Relaxed structures from a DFT study of SiBr3Cl adsorbed on Si-terminated Mo3Si(110)

They can include metastable forms and reference structures, such as a clean host or a free molecule. Learned potentials proposed many of the starting structures, and made any amorphous part.

A slab (Br3ClMo48Si25), relaxed in rev-vdW-DF2 with the first 32 atoms held:
77
Lattice="11.9807 0 0 -3.9936 11.2955 0 0 0 25" pbc="T T F"
Si 5.99 0 6
Si 9.984 1.412 6
Si 1.997 2.824 6
Si 5.99 4.236 6
Si -1.997 5.648 6
Si 1.997 7.06 6
Si 5.99 8.472 6
Si -1.997 9.884 6
Mo 0.499 0.706 6.865
Mo 3.494 0.706 6.865
Mo -0.499 3.53 6.865
Mo 8.486 3.53 6.865
Mo 4.493 6.354 6.865
Mo 7.488 6.354 6.865
Mo 0.499 9.178 6.865
Mo 3.494 9.178 6.865
Mo 7.987 0.706 7.729
Mo 5.99 2.118 7.729
Mo 3.994 3.53 7.729
Mo 1.997 4.942 7.729
Mo 0 6.354 7.729
Mo -1.997 7.766 7.729
Mo 7.987 9.178 7.729
Mo 5.99 10.589 7.729
Mo 1.498 2.118 8.594
Mo 10.483 2.118 8.594
Mo 6.489 4.942 8.594
Mo 9.485 4.942 8.594
Mo 2.496 7.766 8.594
Mo 5.491 7.766 8.594
Mo -1.498 10.589 8.594
Mo 1.498 10.589 8.594
Si 0.011 0.011 9.438
Si 3.983 1.401 9.435
Si 7.997 2.835 9.433
Si -0.01 4.226 9.449
Si 3.999 5.661 9.436
Si 7.982 7.047 9.436
Si 0.007 8.478 9.449
Si 3.985 9.873 9.433
Mo 9.426 0.623 10.319
Mo 6.55 0.789 10.319
Mo 5.432 3.442 10.315
Mo 2.546 3.618 10.312
Mo 1.424 6.273 10.315
Mo -1.429 6.436 10.322
Mo -2.541 9.088 10.318
Mo 6.549 9.265 10.316
Mo 1.998 0.709 11.156
Mo -0.002 2.116 11.167
Mo 9.984 3.528 11.165
Mo 7.982 4.935 11.152
Mo 5.99 6.353 11.155
Mo 3.998 7.77 11.151
Mo 1.996 9.182 11.162
Mo 0.005 10.594 11.161
Mo 4.455 2.053 12.107
Mo 7.536 2.185 12.1
Mo 3.552 5.007 12.086
Mo 8.422 7.69 12.082
Mo 4.445 10.523 12.1
Mo 7.524 10.653 12.108
Mo 0.446 4.87 12.159
Mo -0.437 7.847 12.184
Si 1.976 6.983 12.649
Si 6.035 0.061 12.694
Si 9.938 1.349 12.694
Si 2.06 2.883 12.672
Si 5.947 4.172 12.686
Si -1.974 5.725 12.664
Si 6.03 8.533 12.689
Si -2.062 9.835 12.673
Br -0.392 8.202 15.086
Br 0.169 4.556 15.237
Br 2.879 6.848 16.093
Si 0.696 6.531 16.151
Cl 0.045 6.521 18.087

A slab (Br3ClMo48Si25), relaxed in rev-vdW-DF2 with the first 32 atoms held:
77
Lattice="11.9807 0 0 -3.9936 11.2955 0 0 0 25" pbc="T T F"
Si 5.99 0 6
Si 9.984 1.412 6
Si 1.997 2.824 6
Si 5.99 4.236 6
Si -1.997 5.648 6
Si 1.997 7.06 6
Si 5.99 8.472 6
Si -1.997 9.884 6
Mo 0.499 0.706 6.865
Mo 3.494 0.706 6.865
Mo -0.499 3.53 6.865
Mo 8.486 3.53 6.865
Mo 4.493 6.354 6.865
Mo 7.488 6.354 6.865
Mo 0.499 9.178 6.865
Mo 3.494 9.178 6.865
Mo 7.987 0.706 7.729
Mo 5.99 2.118 7.729
Mo 3.994 3.53 7.729
Mo 1.997 4.942 7.729
Mo 0 6.354 7.729
Mo -1.997 7.766 7.729
Mo 7.987 9.178 7.729
Mo 5.99 10.589 7.729
Mo 1.498 2.118 8.594
Mo 10.483 2.118 8.594
Mo 6.489 4.942 8.594
Mo 9.485 4.942 8.594
Mo 2.496 7.766 8.594
Mo 5.491 7.766 8.594
Mo -1.498 10.589 8.594
Mo 1.498 10.589 8.594
Si 0.01 0.014 9.436
Si 3.98 1.399 9.438
Si 7.993 2.836 9.438
Si -0.008 4.219 9.438
Si 3.997 5.653 9.446
Si 7.978 7.046 9.435
Si 0.01 8.481 9.438
Si 3.984 9.87 9.435
Mo 9.423 0.62 10.316
Mo 6.549 0.79 10.318
Mo 5.421 3.454 10.315
Mo 2.559 3.619 10.332
Mo 1.449 6.263 10.315
Mo -1.438 6.438 10.318
Mo -2.556 9.091 10.316
Mo 6.549 9.262 10.312
Mo 1.994 0.701 11.16
Mo -0.003 2.114 11.16
Mo 9.978 3.525 11.16
Mo 7.986 4.941 11.157
Mo 5.986 6.352 11.161
Mo 3.993 7.761 11.161
Mo 1.996 9.176 11.157
Mo -0.002 10.582 11.16
Mo 4.441 2.039 12.085
Mo 7.534 2.175 12.11
Mo 0.442 4.867 12.085
Mo 8.438 7.702 12.104
Mo -0.461 7.828 12.11
Mo 4.449 10.523 12.104
Mo 7.533 10.654 12.099
Mo 3.551 5.022 12.199
Si 6.034 0.057 12.688
Si 9.937 1.345 12.69
Si 2.038 2.883 12.688
Si 5.961 4.158 12.671
Si -1.958 5.708 12.688
Si 1.933 7.006 12.671
Si 6.034 8.534 12.673
Si -2.045 9.817 12.69
Br 3.508 4.961 15.179
Br 6.783 6.447 15.78
Br 3.807 8.545 15.777
Si 4.639 6.567 16.296
Cl 4.381 6.202 18.289

A slab (Br3ClMo48Si25), relaxed in rev-vdW-DF2 with the first 32 atoms held:
77
Lattice="11.9807 0 0 -3.9936 11.2955 0 0 0 25" pbc="T T F"
Si 5.99 0 6
Si 9.984 1.412 6
Si 1.997 2.824 6
Si 5.99 4.236 6
Si -1.997 5.648 6
Si 1.997 7.06 6
Si 5.99 8.472 6
Si -1.997 9.884 6
Mo 0.499 0.706 6.865
Mo 3.494 0.706 6.865
Mo -0.499 3.53 6.865
Mo 8.486 3.53 6.865
Mo 4.493 6.354 6.865
Mo 7.488 6.354 6.865
Mo 0.499 9.178 6.865
Mo 3.494 9.178 6.865
Mo 7.987 0.706 7.729
Mo 5.99 2.118 7.729
Mo 3.994 3.53 7.729
Mo 1.997 4.942 7.729
Mo 0 6.354 7.729
Mo -1.997 7.766 7.729
Mo 7.987 9.178 7.729
Mo 5.99 10.589 7.729
Mo 1.498 2.118 8.594
Mo 10.483 2.118 8.594
Mo 6.489 4.942 8.594
Mo 9.485 4.942 8.594
Mo 2.496 7.766 8.594
Mo 5.491 7.766 8.594
Mo -1.498 10.589 8.594
Mo 1.498 10.589 8.594
Si 0.009 0.013 9.436
Si 3.98 1.398 9.441
Si 7.994 2.836 9.437
Si -0.007 4.221 9.437
Si 3.998 5.654 9.449
Si 7.978 7.048 9.434
Si 0.01 8.482 9.439
Si 3.984 9.87 9.434
Mo 9.425 0.619 10.316
Mo 6.548 0.79 10.314
Mo 5.419 3.451 10.309
Mo 2.558 3.617 10.328
Mo 1.451 6.263 10.317
Mo -1.439 6.44 10.317
Mo -2.557 9.093 10.318
Mo 6.549 9.261 10.32
Mo 1.995 0.703 11.163
Mo -0.003 2.113 11.158
Mo 9.981 3.526 11.158
Mo 7.989 4.943 11.152
Mo 5.988 6.356 11.161
Mo 3.997 7.767 11.161
Mo 1.998 9.181 11.157
Mo -0.002 10.586 11.162
Mo 4.445 2.05 12.102
Mo 7.537 2.176 12.099
Mo 0.439 4.862 12.084
Mo 8.438 7.7 12.103
Mo -0.465 7.829 12.108
Mo 4.448 10.522 12.105
Mo 7.535 10.655 12.102
Mo 3.558 5.023 12.195
Si 6.038 0.062 12.684
Si 9.939 1.346 12.688
Si 2.037 2.893 12.684
Si 5.968 4.16 12.651
Si -1.957 5.707 12.688
Si 1.928 7.011 12.668
Si 6.033 8.53 12.693
Si -2.044 9.82 12.691
Br 3.623 5.512 15.076
Cl 4.344 2.134 15.726
Br 6.994 4.392 15.997
Si 4.832 4.038 16.294
Br 4.298 4.336 18.415

A slab (Br3ClMo48Si25), relaxed in rev-vdW-DF2 with the first 32 atoms held:
77
Lattice="11.9807 0 0 -3.9936 11.2955 0 0 0 25" pbc="T T F"
Si 5.99 0 6
Si 9.984 1.412 6
Si 1.997 2.824 6
Si 5.99 4.236 6
Si -1.997 5.648 6
Si 1.997 7.06 6
Si 5.99 8.472 6
Si -1.997 9.884 6
Mo 0.499 0.706 6.865
Mo 3.494 0.706 6.865
Mo -0.499 3.53 6.865
Mo 8.486 3.53 6.865
Mo 4.493 6.354 6.865
Mo 7.488 6.354 6.865
Mo 0.499 9.178 6.865
Mo 3.494 9.178 6.865
Mo 7.987 0.706 7.729
Mo 5.99 2.118 7.729
Mo 3.994 3.53 7.729
Mo 1.997 4.942 7.729
Mo 0 6.354 7.729
Mo -1.997 7.766 7.729
Mo 7.987 9.178 7.729
Mo 5.99 10.589 7.729
Mo 1.498 2.118 8.594
Mo 10.483 2.118 8.594
Mo 6.489 4.942 8.594
Mo 9.485 4.942 8.594
Mo 2.496 7.766 8.594
Mo 5.491 7.766 8.594
Mo -1.498 10.589 8.594
Mo 1.498 10.589 8.594
Si 0.007 0.014 9.438
Si 3.988 1.399 9.449
Si 7.991 2.833 9.449
Si -0.007 4.222 9.435
Si 4.005 5.658 9.437
Si 7.98 7.048 9.433
Si 0.007 8.485 9.434
Si 3.983 9.874 9.436
Mo 9.415 0.633 10.318
Mo 6.544 0.798 10.322
Mo 5.439 3.434 10.315
Mo 2.562 3.606 10.312
Mo 1.434 6.268 10.315
Mo -1.439 6.438 10.319
Mo -2.554 9.095 10.319
Mo 6.552 9.263 10.316
Mo 1.996 0.703 11.167
Mo 0.002 2.12 11.156
Mo 9.987 3.536 11.161
Mo 7.991 4.942 11.162
Mo 5.993 6.359 11.151
Mo 3.993 7.765 11.155
Mo 1.993 9.17 11.152
Mo -0.002 10.589 11.165
Mo 0.45 4.884 12.107
Mo 3.537 5.018 12.086
Mo 8.439 7.698 12.1
Mo -0.452 7.833 12.1
Mo 4.442 10.504 12.083
Mo 7.536 10.645 12.108
Mo 4.444 2.044 12.159
Mo 7.544 2.203 12.183
Si 5.925 4.19 12.649
Si 6.056 0.047 12.665
Si 9.959 1.334 12.673
Si 2.032 2.903 12.672
Si -1.954 5.71 12.694
Si 1.951 6.998 12.686
Si 6.035 8.53 12.688
Si -2.041 9.819 12.694
Br 7.868 2.366 15.086
Br 4.245 1.683 15.244
Br 5.505 5.005 16.08
Si 5.933 2.841 16.151
Cl 6.139 2.238 18.091

A slab (Br3ClMo48Si25), relaxed in rev-vdW-DF2 with the first 32 atoms held:
77
Lattice="11.9807 0 0 -3.9936 11.2955 0 0 0 25" pbc="T T F"
Si 5.99 0 6
Si 9.984 1.412 6
Si 1.997 2.824 6
Si 5.99 4.236 6
Si -1.997 5.648 6
Si 1.997 7.06 6
Si 5.99 8.472 6
Si -1.997 9.884 6
Mo 0.499 0.706 6.865
Mo 3.494 0.706 6.865
Mo -0.499 3.53 6.865
Mo 8.486 3.53 6.865
Mo 4.493 6.354 6.865
Mo 7.488 6.354 6.865
Mo 0.499 9.178 6.865
Mo 3.494 9.178 6.865
Mo 7.987 0.706 7.729
Mo 5.99 2.118 7.729
Mo 3.994 3.53 7.729
Mo 1.997 4.942 7.729
Mo 0 6.354 7.729
Mo -1.997 7.766 7.729
Mo 7.987 9.178 7.729
Mo 5.99 10.589 7.729
Mo 1.498 2.118 8.594
Mo 10.483 2.118 8.594
Mo 6.489 4.942 8.594
Mo 9.485 4.942 8.594
Mo 2.496 7.766 8.594
Mo 5.491 7.766 8.594
Mo -1.498 10.589 8.594
Mo 1.498 10.589 8.594
Si 0.005 0.008 9.444
Si 3.984 1.398 9.436
Si 7.996 2.835 9.438
Si -0.01 4.222 9.436
Si 4.004 5.662 9.437
Si 7.975 7.046 9.438
Si 0.008 8.484 9.438
Si 3.985 9.868 9.438
Mo 9.43 0.618 10.315
Mo 6.549 0.79 10.319
Mo 5.431 3.444 10.317
Mo 2.556 3.614 10.312
Mo 1.437 6.268 10.317
Mo -1.438 6.438 10.319
Mo -2.561 9.097 10.315
Mo 6.552 9.266 10.328
Mo 1.994 0.704 11.16
Mo -0.001 2.114 11.16
Mo 9.984 3.528 11.159
Mo 7.986 4.937 11.162
Mo 5.989 6.351 11.162
Mo 3.992 7.763 11.162
Mo 1.993 9.175 11.162
Mo -0.001 10.589 11.159
Mo 4.444 2.054 12.104
Mo 7.528 2.182 12.108
Mo 0.455 4.875 12.104
Mo 3.539 5.005 12.101
Mo 8.438 7.693 12.093
Mo -0.452 7.825 12.108
Mo 4.441 10.519 12.094
Mo 7.536 10.657 12.161
Si 6.031 0.061 12.689
Si 9.926 1.355 12.675
Si 2.04 2.885 12.675
Si 5.943 4.17 12.69
Si -1.952 5.706 12.688
Si 1.951 6.993 12.69
Si 6.033 8.532 12.69
Si -2.03 9.809 12.675
Cl 7.577 10.696 15.292
Br 2.766 0.733 15.79
Br -0.197 2.836 15.8
Si 0.628 0.857 16.33
Br 0.363 0.471 18.486
